Relaxed structures from a DFT study of CH2CHC adsorbed on Ir(111)

They can include metastable forms and reference structures, such as a clean host or a free molecule. Learned potentials proposed many of the starting structures, and made any amorphous part.

A slab (C3H3Ir96), relaxed in rev-vdW-DF2 with the first 64 atoms held:
102
Lattice="10.9144 0 0 -5.4572 9.4522 0 0 0 30" pbc="T T F"
Ir 1.364 0.788 6
Ir 4.093 0.788 6
Ir 6.822 0.788 6
Ir 9.55 0.788 6
Ir 0 3.151 6
Ir 2.729 3.151 6
Ir 5.457 3.151 6
Ir 8.186 3.151 6
Ir -1.364 5.514 6
Ir 1.364 5.514 6
Ir 4.093 5.514 6
Ir 6.822 5.514 6
Ir -2.729 7.877 6
Ir 0 7.877 6
Ir 2.729 7.877 6
Ir 5.457 7.877 6
Ir 0 0 8.228
Ir 2.729 0 8.228
Ir 5.457 0 8.228
Ir 8.186 0 8.228
Ir -1.364 2.363 8.228
Ir 1.364 2.363 8.228
Ir 4.093 2.363 8.228
Ir 6.822 2.363 8.228
Ir -2.729 4.726 8.228
Ir 0 4.726 8.228
Ir 2.729 4.726 8.228
Ir 5.457 4.726 8.228
Ir -4.093 7.089 8.228
Ir -1.364 7.089 8.228
Ir 1.364 7.089 8.228
Ir 4.093 7.089 8.228
Ir 0 1.575 10.456
Ir 2.729 1.575 10.456
Ir 5.457 1.575 10.456
Ir 8.186 1.575 10.456
Ir -1.364 3.938 10.456
Ir 1.364 3.938 10.456
Ir 4.093 3.938 10.456
Ir 6.822 3.938 10.456
Ir -2.729 6.301 10.456
Ir 0 6.301 10.456
Ir 2.729 6.301 10.456
Ir 5.457 6.301 10.456
Ir -4.093 8.665 10.456
Ir -1.364 8.665 10.456
Ir 1.364 8.665 10.456
Ir 4.093 8.665 10.456
Ir 1.364 0.788 12.684
Ir 4.093 0.788 12.684
Ir 6.822 0.788 12.684
Ir 9.55 0.788 12.684
Ir 0 3.151 12.684
Ir 2.729 3.151 12.684
Ir 5.457 3.151 12.684
Ir 8.186 3.151 12.684
Ir -1.364 5.514 12.684
Ir 1.364 5.514 12.684
Ir 4.093 5.514 12.684
Ir 6.822 5.514 12.684
Ir -2.729 7.877 12.684
Ir 0 7.877 12.684
Ir 2.729 7.877 12.684
Ir 5.457 7.877 12.684
Ir -1.361 2.361 14.902
Ir 1.359 2.355 14.899
Ir 4.093 2.356 14.902
Ir 6.827 2.359 14.895
Ir -2.718 4.729 14.897
Ir 0.016 4.738 14.914
Ir 2.724 4.718 14.882
Ir 5.459 4.726 14.895
Ir -4.093 7.088 14.906
Ir -1.343 7.088 14.91
Ir 1.372 7.086 14.88
Ir 4.09 7.1 14.915
Ir -2.73 9.441 14.902
Ir 0.008 9.445 14.911
Ir 2.739 9.442 14.918
Ir 5.443 9.44 14.91
Ir 0.001 1.563 17.081
Ir 2.735 1.561 17.081
Ir 5.463 1.586 17.076
Ir 8.198 1.612 17.074
Ir 1.374 3.878 17.079
Ir 4.108 3.915 17.085
Ir 6.838 3.937 17.078
Ir -1.346 3.95 17.085
Ir 2.822 6.215 17.11
Ir -2.703 6.292 17.088
Ir 5.488 6.281 17.084
Ir -4.098 8.654 17.086
Ir -1.397 8.678 17.078
Ir 1.361 8.725 17.116
Ir -0.003 6.287 17.221
Ir 4.097 8.664 17.247
C 1.499 7.034 18.352
C 1.888 8.148 19.169
C 3.355 8.462 19.268
H 3.943 7.645 19.712
H 3.532 9.402 19.807
H 1.192 8.572 19.903

A slab (C3H3Ir96), relaxed in rev-vdW-DF2 with the first 64 atoms held:
102
Lattice="10.9144 0 0 -5.4572 9.4522 0 0 0 30" pbc="T T F"
Ir 1.364 0.788 6
Ir 4.093 0.788 6
Ir 6.822 0.788 6
Ir 9.55 0.788 6
Ir 0 3.151 6
Ir 2.729 3.151 6
Ir 5.457 3.151 6
Ir 8.186 3.151 6
Ir -1.364 5.514 6
Ir 1.364 5.514 6
Ir 4.093 5.514 6
Ir 6.822 5.514 6
Ir -2.729 7.877 6
Ir 0 7.877 6
Ir 2.729 7.877 6
Ir 5.457 7.877 6
Ir 0 0 8.228
Ir 2.729 0 8.228
Ir 5.457 0 8.228
Ir 8.186 0 8.228
Ir -1.364 2.363 8.228
Ir 1.364 2.363 8.228
Ir 4.093 2.363 8.228
Ir 6.822 2.363 8.228
Ir -2.729 4.726 8.228
Ir 0 4.726 8.228
Ir 2.729 4.726 8.228
Ir 5.457 4.726 8.228
Ir -4.093 7.089 8.228
Ir -1.364 7.089 8.228
Ir 1.364 7.089 8.228
Ir 4.093 7.089 8.228
Ir 0 1.575 10.456
Ir 2.729 1.575 10.456
Ir 5.457 1.575 10.456
Ir 8.186 1.575 10.456
Ir -1.364 3.938 10.456
Ir 1.364 3.938 10.456
Ir 4.093 3.938 10.456
Ir 6.822 3.938 10.456
Ir -2.729 6.301 10.456
Ir 0 6.301 10.456
Ir 2.729 6.301 10.456
Ir 5.457 6.301 10.456
Ir -4.093 8.665 10.456
Ir -1.364 8.665 10.456
Ir 1.364 8.665 10.456
Ir 4.093 8.665 10.456
Ir 1.364 0.788 12.684
Ir 4.093 0.788 12.684
Ir 6.822 0.788 12.684
Ir 9.55 0.788 12.684
Ir 0 3.151 12.684
Ir 2.729 3.151 12.684
Ir 5.457 3.151 12.684
Ir 8.186 3.151 12.684
Ir -1.364 5.514 12.684
Ir 1.364 5.514 12.684
Ir 4.093 5.514 12.684
Ir 6.822 5.514 12.684
Ir -2.729 7.877 12.684
Ir 0 7.877 12.684
Ir 2.729 7.877 12.684
Ir 5.457 7.877 12.684
Ir 5.461 0.004 14.898
Ir 8.183 0.012 14.87
Ir -1.348 2.345 14.914
Ir 1.355 2.34 14.92
Ir 4.096 2.366 14.9
Ir 6.834 2.37 14.904
Ir -2.723 4.722 14.909
Ir 0.005 4.711 14.893
Ir 2.736 4.718 14.908
Ir 5.466 4.741 14.905
Ir -1.362 7.088 14.899
Ir 1.373 7.085 14.897
Ir 4.103 7.091 14.903
Ir 6.82 7.086 14.911
Ir -2.733 9.448 14.902
Ir 5.453 9.446 14.906
Ir 2.783 1.58 17.07
Ir 5.482 1.575 17.08
Ir 8.198 1.558 17.072
Ir -1.338 3.916 17.085
Ir 1.379 3.922 17.085
Ir 6.831 3.946 17.083
Ir 4.126 3.953 17.081
Ir -2.664 6.263 17.088
Ir 0.016 6.288 17.077
Ir 2.695 6.261 17.085
Ir 4.026 8.64 17.13
Ir -3.993 8.678 17.135
Ir -1.328 8.661 17.075
Ir 1.379 8.659 17.072
Ir 5.483 6.286 17.246
Ir 0.029 1.563 17.251
C 5.376 7.939 18.405
C -4.755 8.845 19.189
C 0.244 0.821 19.272
H 10.154 0.928 19.711
H 0.968 1.45 19.807
H -4.029 8.469 19.92

A slab (C3H3Ir96), relaxed in rev-vdW-DF2 with the first 64 atoms held:
102
Lattice="10.9144 0 0 -5.4572 9.4522 0 0 0 30" pbc="T T F"
Ir 1.364 0.788 6
Ir 4.093 0.788 6
Ir 6.822 0.788 6
Ir 9.55 0.788 6
Ir 0 3.151 6
Ir 2.729 3.151 6
Ir 5.457 3.151 6
Ir 8.186 3.151 6
Ir -1.364 5.514 6
Ir 1.364 5.514 6
Ir 4.093 5.514 6
Ir 6.822 5.514 6
Ir -2.729 7.877 6
Ir 0 7.877 6
Ir 2.729 7.877 6
Ir 5.457 7.877 6
Ir 0 0 8.228
Ir 2.729 0 8.228
Ir 5.457 0 8.228
Ir 8.186 0 8.228
Ir -1.364 2.363 8.228
Ir 1.364 2.363 8.228
Ir 4.093 2.363 8.228
Ir 6.822 2.363 8.228
Ir -2.729 4.726 8.228
Ir 0 4.726 8.228
Ir 2.729 4.726 8.228
Ir 5.457 4.726 8.228
Ir -4.093 7.089 8.228
Ir -1.364 7.089 8.228
Ir 1.364 7.089 8.228
Ir 4.093 7.089 8.228
Ir 0 1.575 10.456
Ir 2.729 1.575 10.456
Ir 5.457 1.575 10.456
Ir 8.186 1.575 10.456
Ir -1.364 3.938 10.456
Ir 1.364 3.938 10.456
Ir 4.093 3.938 10.456
Ir 6.822 3.938 10.456
Ir -2.729 6.301 10.456
Ir 0 6.301 10.456
Ir 2.729 6.301 10.456
Ir 5.457 6.301 10.456
Ir -4.093 8.665 10.456
Ir -1.364 8.665 10.456
Ir 1.364 8.665 10.456
Ir 4.093 8.665 10.456
Ir 1.364 0.788 12.684
Ir 4.093 0.788 12.684
Ir 6.822 0.788 12.684
Ir 9.55 0.788 12.684
Ir 0 3.151 12.684
Ir 2.729 3.151 12.684
Ir 5.457 3.151 12.684
Ir 8.186 3.151 12.684
Ir -1.364 5.514 12.684
Ir 1.364 5.514 12.684
Ir 4.093 5.514 12.684
Ir 6.822 5.514 12.684
Ir -2.729 7.877 12.684
Ir 0 7.877 12.684
Ir 2.729 7.877 12.684
Ir 5.457 7.877 12.684
Ir 5.469 0.004 14.901
Ir 9.554 2.346 14.909
Ir 1.365 2.36 14.897
Ir 4.096 2.362 14.898
Ir 6.824 2.351 14.901
Ir -2.724 4.72 14.897
Ir 0.001 4.726 14.902
Ir 2.732 4.727 14.897
Ir 5.462 4.727 14.907
Ir -4.089 7.087 14.896
Ir -1.356 7.088 14.897
Ir 1.381 7.095 14.909
Ir 4.092 7.094 14.899
Ir -2.726 9.448 14.907
Ir 2.731 9.451 14.885
Ir 5.452 9.451 14.899
Ir 0.049 1.585 17.08
Ir 2.739 1.57 17.084
Ir 5.43 1.591 17.08
Ir -1.356 3.932 17.084
Ir 1.374 3.933 17.082
Ir 4.103 3.932 17.084
Ir 6.842 3.932 17.083
Ir -2.714 6.293 17.08
Ir 0.011 6.298 17.084
Ir 2.745 6.255 17.08
Ir 5.471 6.298 17.087
Ir -4.082 8.655 17.087
Ir -1.348 8.651 17.084
Ir 8.193 1.615 17.162
Ir 1.335 8.639 17.164
Ir 4.154 8.63 17.165
C 2.761 9.434 18.39
C 8.143 0.043 19.836
H 7.242 0.519 20.24
H 4.535 8.541 20.273
C 3.633 9.017 20.663
H 3.522 9.094 21.745
